Relaxed structures: PtBr2I2

In PtBr2I2, one Pt atom in 6 was replaced by Al, Ga or Rh. All runs used one cell of 30 atoms, in which the atoms and the lattice relaxed.

PtBr2I2 (P-1), relaxed in rVV10 (our DFT code):
{"group": "P-1", "cell": {"a": 6.888, "b": 7.094, "c": 7.117, "alpha": 64.49, "beta": 88.76, "gamma": 88.62}, "sites": [["Br", "2i", 0.1107, 0.5097, 0.2403], ["Br", "2i", 0.3898, 0.7604, 0.4892], ["I", "2i", 0.0856, 0.9993, 0.747], ["I", "2i", 0.414, 0.2542, 0.9998], ["Pt", "2i", 0.2502, 0.8692, 0.1307]]}

PtBr2I2 (P-1), relaxed in SCAN+rVV10 (VASP):
{"group": "P-1", "cell": {"a": 6.727, "b": 7.221, "c": 7.227, "alpha": 63.1, "beta": 89.01, "gamma": 88.79}, "sites": [["Br", "2i", 0.1167, 0.5258, 0.2334], ["Br", "2i", 0.385, 0.7689, 0.4743], ["I", "2i", 0.0806, 0.0031, 0.7563], ["I", "2i", 0.4184, 0.2447, 0.9953], ["Pt", "2i", 0.2504, 0.8767, 0.1236]]}

PtBr2I2 (P-1), relaxed in HSE06+D3(BJ) (our DFT code):
{"group": "P-1", "cell": {"a": 6.669, "b": 7.068, "c": 7.075, "alpha": 63.37, "beta": 88.85, "gamma": 88.82}, "sites": [["Br", "2i", 0.1116, 0.2369, 0.5192], ["Br", "2i", 0.3881, 0.4812, 0.7625], ["I", "2i", 0.0834, 0.7505, 0.0032], ["I", "2i", 0.4167, 0.9973, 0.2491], ["Pt", "2i", 0.2499, 0.1274, 0.8725]]}

Al substituting for Pt in PtBr2I2 (P-1), 1 in 6, relaxed in rVV10 (our DFT code):
30
Lattice="-5.6458 3.8154 -6.9442 6.3138 3.8691 -6.8534 0.2851 -7.6045 -6.8561" pbc="T T T"
Pt 0.868 1.039 -18.955
I -0.665 -0.929 -17.789
I 2.289 1.047 -16.604
Pt 0.773 -0.926 -15.469
Br -0.695 -2.741 -14.509
I 5.119 -2.763 -14.369
I -0.879 0.963 -14.334
I 2.2 -0.847 -13.137
Br -3.926 -1.039 -13.032
Br 2.044 2.879 -12.989
Pt 0.588 1.053 -12.007
Br -1.039 -4.757 -11.131
Br 4.995 -1.001 -11.05
Br -0.961 2.797 -11.03
I -0.95 -0.939 -10.935
I 4.709 2.833 -10.883
I 2.031 0.933 -9.654
Br -4.234 0.956 -9.723
Br 2.034 4.917 -9.595
Br 1.943 -2.803 -9.475
Pt 0.413 -0.993 -8.551
Br -1.183 -2.765 -7.642
Br 4.824 1.026 -7.586
I -1.153 0.975 -7.507
I -4.167 2.851 -6.419
I 1.748 -0.964 -6.2
Br 1.974 2.941 -6.136
Al 0.348 1.525 -5.261
I 1.606 0.858 -2.884
Pt -0.043 -1.054 -1.801

Al substituting for Pt in PtBr2I2 (P-1), 1 in 6, relaxed in r2SCAN+D3(BJ) (our DFT code):
30
Lattice="-5.8393 3.8802 -6.8556 6.3699 3.8059 -6.7066 0.338 -7.5954 -6.7277" pbc="T T T"
Pt 0.738 0.997 -18.631
I -0.756 -0.9 -17.433
I 2.175 1.032 -16.378
Pt 0.709 -0.874 -15.199
Br -0.74 -2.647 -14.259
I 5.184 -2.879 -14.059
I -0.856 0.981 -14.045
I 2.182 -0.804 -12.965
Br -4.126 -1.051 -12.803
Br 2.041 2.836 -12.732
Pt 0.614 1.032 -11.801
Br -1.077 -4.822 -10.974
Br 5.064 -1.149 -10.866
Br -0.946 2.732 -10.893
I -0.877 -0.92 -10.741
I 2.014 0.961 -9.499
Br -4.453 1.077 -9.524
Br 1.876 4.99 -9.414
Br 1.964 -2.706 -9.24
Pt 0.431 -0.936 -8.394
Br -1.157 -2.673 -7.602
I -1.159 0.968 -7.394
Br 4.858 1.008 -7.416
I -4.432 2.91 -6.351
I 1.68 -0.916 -6.071
Br 1.907 2.914 -5.956
Al 0.286 1.503 -5.159
I -1.545 -1.094 -3.981
I 1.517 0.837 -2.812
Pt -0.087 -1.045 -1.756

Al substituting for Pt in PtBr2I2 (P-1), 1 in 6, relaxed in HSE06+D3(BJ) (our DFT code):
30
Lattice="-5.7163 3.8178 -6.7575 6.1669 3.6772 -6.5923 0.3619 -7.4557 -6.6469" pbc="T T T"
Pt 0.686 0.948 -18.364
I -0.802 -0.931 -17.184
I 2.102 0.983 -16.134
Pt 0.656 -0.914 -14.977
Br -0.769 -2.662 -14.016
I 5.038 -2.849 -13.874
I -0.885 0.939 -13.851
I 2.116 -0.847 -12.767
Br -3.987 -0.995 -12.651
Br 1.978 2.768 -12.599
Pt 0.571 0.997 -11.637
Br -1.07 -4.718 -10.785
Br 4.911 -1.15 -10.692
Br -0.969 2.679 -10.726
I -0.9 -0.934 -10.578
I 1.964 0.951 -9.367
Br -4.311 1.054 -9.387
Br 1.768 4.821 -9.283
Br 1.917 -2.698 -9.138
Pt 0.414 -0.952 -8.271
Br -1.134 -2.677 -7.445
I -1.162 0.937 -7.295
Br 4.664 0.914 -7.302
I -4.335 2.845 -6.247
I 1.672 -0.942 -5.981
Br 1.833 2.841 -5.891
Al 0.232 1.436 -5.052
I -1.457 -1.06 -3.971
I 1.515 0.836 -2.753
Pt -0.071 -1.029 -1.732

Ga substituting for Pt in PtBr2I2 (P-1), 1 in 6, relaxed in rVV10 (our DFT code):
30
Lattice="-5.6629 3.8708 -6.8434 6.3687 3.8436 -6.8287 0.3803 -7.7103 -6.8307" pbc="T T T"
Pt 0.993 0.949 -18.826
I -0.538 -1.035 -17.688
I 2.364 0.98 -16.439
Pt 0.867 -1.035 -15.367
Br -0.639 -2.866 -14.48
I 5.233 -2.89 -14.322
I -0.834 0.821 -14.255
I 2.224 -0.933 -13.012
Br 2.09 2.793 -12.967
Br -3.859 -1.092 -12.901
Pt 0.63 0.999 -11.919
Br -1.115 -4.631 -10.956
Br 5.115 -1.163 -11.021
Br -0.867 2.79 -10.93
I 4.74 2.754 -10.866
I -0.938 -0.905 -10.756
I 2.144 0.871 -9.608
Br -4.224 1.019 -9.559
Br 2.014 -2.873 -9.505
Br 2.074 4.917 -9.528
Pt 0.594 -1.072 -8.44
Br -0.989 -2.842 -7.499
Br 4.848 1.003 -7.548
I -1 0.862 -7.328
I -4.188 2.912 -6.367
I 2.151 -1.148 -6.228
Br 2.042 3.037 -6.157
Ga 0.263 1.894 -5.128
I 1.55 0.845 -2.958
Pt -0.085 -1.056 -1.814

Ga substituting for Pt in PtBr2I2 (P-1), 1 in 6, relaxed in r2SCAN+D3(BJ) (our DFT code):
30
Lattice="-5.8711 3.9369 -6.745 6.4534 3.7665 -6.6876 0.457 -7.705 -6.7069" pbc="T T T"
Pt 0.901 0.898 -18.507
I -0.588 -1.014 -17.326
I 2.295 0.958 -16.222
Pt 0.837 -0.975 -15.083
Br -0.637 -2.77 -14.206
I 5.35 -3.036 -14.025
I -0.785 0.843 -13.96
I 2.231 -0.887 -12.814
Br -4.043 -1.108 -12.684
Br 2.107 2.751 -12.699
Pt 0.668 0.987 -11.7
Br 5.236 -1.311 -10.872
Br -1.128 -4.696 -10.836
Br -0.841 2.732 -10.78
I -0.855 -0.882 -10.554
I 4.817 2.62 -10.648
Br 2.057 -2.772 -9.35
I 2.119 0.925 -9.425
Br -4.498 1.122 -9.389
Br 1.933 5.014 -9.308
Pt 0.645 -1.041 -8.291
Br -0.928 -2.779 -7.474
Br 4.914 0.942 -7.379
I -0.954 0.81 -7.152
I -4.473 2.975 -6.294
I 2.164 -1.203 -6.148
Br 1.995 3.003 -5.952
Ga 0.215 1.905 -5.011
I 1.436 0.799 -2.915
Pt -0.147 -1.068 -1.774

Ga substituting for Pt in PtBr2I2 (P-1), 1 in 6, relaxed in HSE06+D3(BJ) (our DFT code):
30
Lattice="-5.728 3.8495 -6.6804 6.2316 3.67 -6.5784 0.4262 -7.5441 -6.6324" pbc="T T T"
Pt 0.8 0.865 -18.277
I -0.696 -1.017 -17.108
I 2.175 0.925 -16.02
Pt 0.731 -0.993 -14.895
Br -0.718 -2.753 -13.98
I 5.158 -2.962 -13.857
I -0.843 0.841 -13.792
I 2.144 -0.901 -12.665
Br -3.934 -1.072 -12.565
Br 2.03 2.71 -12.57
Pt 0.608 0.968 -11.569
Br -1.143 -4.62 -10.653
Br 5.032 -1.26 -10.696
Br -0.892 2.683 -10.643
I -0.897 -0.896 -10.45
I 2.049 0.907 -9.325
Br -4.309 1.066 -9.289
Br 1.965 -2.749 -9.198
Br 1.807 4.84 -9.213
Pt 0.547 -1.017 -8.197
Br -0.998 -2.738 -7.353
Br 4.729 0.872 -7.278
I -1.021 0.848 -7.127
I -4.345 2.87 -6.205
I 1.982 -1.144 -6.025
Br 1.937 2.931 -5.925
Ga 0.193 1.804 -4.953
I -1.512 -1.126 -3.956
I 1.466 0.808 -2.834
Pt -0.096 -1.059 -1.751

Rh substituting for Pt in PtBr2I2 (P-1), 1 in 6, relaxed in rVV10 (our DFT code):
30
Lattice="-5.5872 3.8045 -6.963 6.1939 3.7959 -6.8585 0.3116 -7.5849 -6.9018" pbc="T T T"
Pt 0.817 0.999 -19.006
I -0.758 -0.964 -17.888
I 2.218 0.982 -16.655
Pt 0.697 -1.004 -15.541
Br -0.738 -2.827 -14.546
I 5.019 -2.822 -14.402
I -0.912 0.912 -14.415
I 2.133 -0.916 -13.204
Br -3.839 -1.026 -13.095
Br 2.017 2.823 -13.062
Pt 0.538 1.016 -12.079
Br -0.956 -4.774 -11.158
Br 4.884 -1.016 -11.093
Br -0.988 2.782 -11.1
I -1.012 -0.947 -10.963
Br -4.047 1.006 -9.68
I 1.986 0.953 -9.745
Br 1.895 -2.803 -9.576
Br 1.921 4.83 -9.638
Pt 0.406 -0.986 -8.618
Br -1.14 -2.743 -7.654
Br 4.721 1.001 -7.628
I -1.124 0.991 -7.507
I -4.107 2.833 -6.351
I 1.799 -0.935 -6.266
Br 1.777 2.799 -6.107
Rh 0.249 1.039 -5.179
I -1.349 -0.908 -4.099
I 1.62 0.947 -2.847
Pt 0.049 -1.01 -1.747

Rh substituting for Pt in PtBr2I2 (P-1), 1 in 6, relaxed in r2SCAN+D3(BJ) (our DFT code):
30
Lattice="-5.7682 3.783 -6.8473 6.3379 3.7808 -6.6956 0.2873 -7.558 -6.7681" pbc="T T T"
Pt 0.763 0.949 -18.624
I -0.789 -0.952 -17.514
I 2.133 0.953 -16.332
Pt 0.631 -0.972 -15.23
Br -0.804 -2.761 -14.298
I 5.173 -2.823 -14.074
I -0.945 0.891 -14.107
I 2.053 -0.916 -12.968
Br -4.044 -1.095 -12.805
Br 1.976 2.72 -12.762
Pt 0.493 0.958 -11.844
Br -0.974 -4.811 -10.958
Br 5.014 -1.08 -10.899
Br -1.019 2.69 -10.926
I -1.034 -0.94 -10.724
I 1.929 0.928 -9.585
Br -4.235 1.054 -9.459
Br 1.859 -2.732 -9.366
Br 1.876 4.874 -9.393
Pt 0.383 -0.953 -8.455
Br -1.141 -2.677 -7.541
Br 4.866 1.081 -7.493
I -1.135 0.953 -7.34
I -4.312 2.823 -6.256
I 1.767 -0.905 -6.172
Br 1.761 2.742 -5.959
Rh 0.246 1.024 -5.076
I -1.323 -0.882 -3.987
I 1.627 0.909 -2.811
Pt 0.059 -0.963 -1.707

Rh substituting for Pt in PtBr2I2 (P-1), 1 in 6, relaxed in SCAN+rVV10 (VASP):
30
Lattice="-5.7657 3.7867 -6.8124 6.3371 3.7829 -6.6636 0.2894 -7.5159 -6.7084" pbc="T T T"
Pt 0.771 0.977 -18.505
I -0.755 -0.912 -17.406
I 2.12 0.989 -16.228
Pt 0.637 -0.92 -15.137
Br -0.795 -2.714 -14.229
I 5.192 -2.795 -13.968
I -0.929 0.913 -14.017
I 2.037 -0.877 -12.891
Br -4.052 -1.063 -12.71
Br 1.974 2.728 -12.683
Pt 0.49 0.973 -11.771
Br -0.983 -4.762 -10.866
Br -1.02 2.702 -10.864
Br 5.01 -1.07 -10.823
I -1.022 -0.905 -10.657
I 1.903 0.945 -9.528
Br -4.229 1.082 -9.415
Br 1.856 -2.691 -9.32
Br 1.889 4.893 -9.345
Pt 0.382 -0.921 -8.406
Br -1.122 -2.654 -7.495
Br 4.881 1.1 -7.451
I -1.132 0.951 -7.292
I -4.311 2.838 -6.231
I 1.763 -0.876 -6.149
Br 1.75 2.759 -5.91
Rh 0.239 1.029 -5.036
I -1.315 -0.871 -3.947
I 1.617 0.908 -2.789
Pt 0.066 -0.948 -1.695

Rh substituting for Pt in PtBr2I2 (P-1), 1 in 6, relaxed in HSE06+D3(BJ) (our DFT code):
30
Lattice="-5.5453 3.7139 -6.7276 6.1714 3.7052 -6.646 0.3217 -7.4304 -6.6927" pbc="T T T"
Pt 0.853 0.933 -18.399
I -0.694 -0.966 -17.345
I 2.171 0.926 -16.107
Pt 0.666 -0.986 -15.052
Br -0.754 -2.752 -14.116
I 5.089 -2.779 -13.964
I -0.873 0.878 -13.95
I 2.06 -0.948 -12.803
Br -3.832 -1.037 -12.641
Br 2.029 2.659 -12.625
Pt 0.541 0.936 -11.702
Br -0.885 -4.707 -10.81
Br 4.893 -1.058 -10.778
Br -0.927 2.666 -10.77
I -0.991 -0.936 -10.607
I 1.932 0.909 -9.452
Br 1.849 -2.712 -9.284
Br -3.978 1.021 -9.333
Br 1.859 4.751 -9.294
Pt 0.4 -0.958 -8.349
Br -1.08 -2.678 -7.418
Br 4.789 1.032 -7.403
I -1.109 0.92 -7.246
I 1.794 -0.881 -6.107
I -4.068 2.779 -6.109
Br 1.714 2.736 -5.935
Rh 0.265 1 -5.017
I -1.257 -0.889 -3.93
I 1.64 0.925 -2.773
Pt 0.12 -0.953 -1.676
